Relaxed structures: Cmcm TlI(001) on P42/mnm SnO2(100)

2 cells of TlI(001) on 4 of SnO2(100), with [100] along [010]; the film is strained by +3.5% and −0.3% in the plane and −2.7% along its normal. The learned potential PET-MAD placed the film on the substrate, for up to three pairs of terminations. DFT then relaxed up to 6 Å on each side of the interface, with the rest of the substrate held and the rest of the film rigid, and the same atoms of each slab alone.

The interface (14 I, 64 O, 32 Sn and 14 Tl atoms), relaxed in r2SCAN+rVV10:
124
Lattice="0 4.7519 0 -12.8193 0 0 0 0 50.4" pbc="T T F"
O -9.615 1.725 7.101
O -6.411 1.725 7.101
O -3.206 1.725 7.101
O -0.001 1.725 7.101
Sn -11.218 2.321 8.135
Sn -8.013 2.321 8.135
Sn -4.808 2.321 8.135
Sn -1.603 2.321 8.135
O -9.614 3.425 8.994
O -6.41 3.425 8.994
O -3.205 3.425 8.994
O 0 3.425 8.994
O -11.218 0.973 9.652
O -8.013 0.973 9.652
O -4.809 0.973 9.652
O -1.604 0.973 9.652
Sn -9.616 0.005 10.537
Sn -6.411 0.005 10.537
Sn -3.206 0.005 10.537
Sn -0.001 0.005 10.537
O -11.218 3.822 11.444
O -8.013 3.822 11.444
O -4.809 3.822 11.444
O -1.604 3.822 11.444
O -9.614 1.451 11.996
O -6.41 1.451 11.996
O -3.205 1.451 11.996
O 0 1.451 11.996
Sn -11.217 2.376 12.909
Sn -8.012 2.376 12.909
Sn -4.807 2.376 12.909
Sn -1.602 2.376 12.909
O -9.614 3.3 13.832
O -6.41 3.3 13.832
O -3.205 3.3 13.832
O 0 3.3 13.832
O -11.217 0.923 14.361
O -8.012 0.923 14.361
O -4.807 0.923 14.361
O -1.602 0.923 14.361
Sn -9.614 0 15.285
Sn -6.41 0 15.285
Sn -3.205 0 15.285
Sn 0 0 15.285
O -11.217 3.828 16.208
O -8.012 3.828 16.208
O -4.807 3.828 16.208
O -1.602 3.828 16.208
O -9.614 1.452 16.737
O -6.41 1.452 16.737
O -3.205 1.452 16.737
O 0 1.452 16.737
Sn -11.217 2.376 17.661
Sn -8.012 2.376 17.661
Sn -4.807 2.376 17.661
Sn -1.602 2.376 17.661
O -9.614 3.3 18.584
O -6.41 3.3 18.584
O -3.205 3.3 18.584
O 0 3.3 18.584
O -11.217 0.923 19.113
O -8.012 0.923 19.113
O -4.807 0.923 19.113
O -1.602 0.923 19.113
Sn -9.614 0 20.037
Sn -6.41 0 20.037
Sn -3.205 0 20.037
Sn 0 0 20.037
O -11.207 3.813 20.93
O -8.017 3.816 20.939
O -4.804 3.817 20.943
O -1.611 3.814 20.931
O -12.815 1.411 21.522
O -9.607 1.442 21.503
O -6.413 1.421 21.531
O -3.214 1.45 21.494
Sn -11.194 2.386 22.4
Sn -8.025 2.388 22.418
Sn -4.796 2.388 22.421
Sn -1.624 2.384 22.397
O -12.817 3.358 23.178
O -6.416 3.358 23.242
O -9.61 3.383 23.319
O -3.207 3.375 23.327
O -1.622 1.051 23.935
O -11.191 1.068 23.962
O -8.037 1.067 23.992
O -4.794 1.052 23.969
Sn -12.818 4.729 24.615
Sn -6.412 4.732 24.699
Sn -9.619 4.695 24.927
Sn -3.201 4.69 24.932
O -11.327 3.917 25.689
O -1.465 3.94 25.712
O -4.915 3.944 25.765
O -7.927 3.957 25.778
I -3.047 1.588 27.342
Tl -6.496 2.28 27.274
I -9.851 1.457 27.597
Tl -12.691 3.578 27.868
Tl -2.949 3.939 29.776
I -6.486 3.994 30.056
Tl -9.824 3.931 30.361
I -0.274 1.352 30.569
I -9.497 1.438 32.982
Tl -6.185 1.395 32.986
Tl -12.595 3.771 32.986
I -3.087 3.814 32.982
Tl -3.503 1.447 35.519
I -0.193 1.412 35.52
Tl -9.912 3.823 35.519
I -6.602 3.788 35.52
I -9.497 1.438 38.054
Tl -6.185 1.395 38.058
Tl -12.595 3.771 38.058
I -3.087 3.814 38.054
Tl -3.54 1.434 40.684
I -0.247 1.418 40.651
Tl -9.95 3.81 40.684
I -6.657 3.794 40.651
Tl -6.324 1.416 43.125
Tl -12.733 3.792 43.125
I -9.701 1.433 43.205
I -3.291 3.809 43.205

The strained slab of Cmcm TlI(001) alone (14 I and 14 Tl atoms), relaxed in r2SCAN+rVV10:
28
Lattice="0 4.7519 0 -12.8193 0 0 0 0 28.8" pbc="T T F"
I -9.669 1.493 6.768
I -3.256 3.871 6.768
Tl -6.365 1.482 6.884
Tl -12.772 3.861 6.885
Tl -3.556 1.497 9.222
Tl -9.965 3.871 9.223
I -0.258 1.484 9.272
I -6.667 3.858 9.272
I -9.5 1.502 11.857
Tl -6.188 1.459 11.861
Tl -12.598 3.835 11.861
I -3.09 3.878 11.857
Tl -3.506 1.511 14.394
I -0.196 1.476 14.394
Tl -9.915 3.887 14.394
I -6.606 3.852 14.394
I -9.5 1.502 16.929
Tl -6.188 1.459 16.933
Tl -12.598 3.835 16.933
I -3.09 3.878 16.929
I -0.251 1.482 19.526
I -6.66 3.858 19.526
Tl -3.543 1.498 19.559
Tl -9.953 3.874 19.559
Tl -6.327 1.48 22
Tl -12.737 3.856 22
I -9.704 1.497 22.08
I -3.294 3.873 22.08
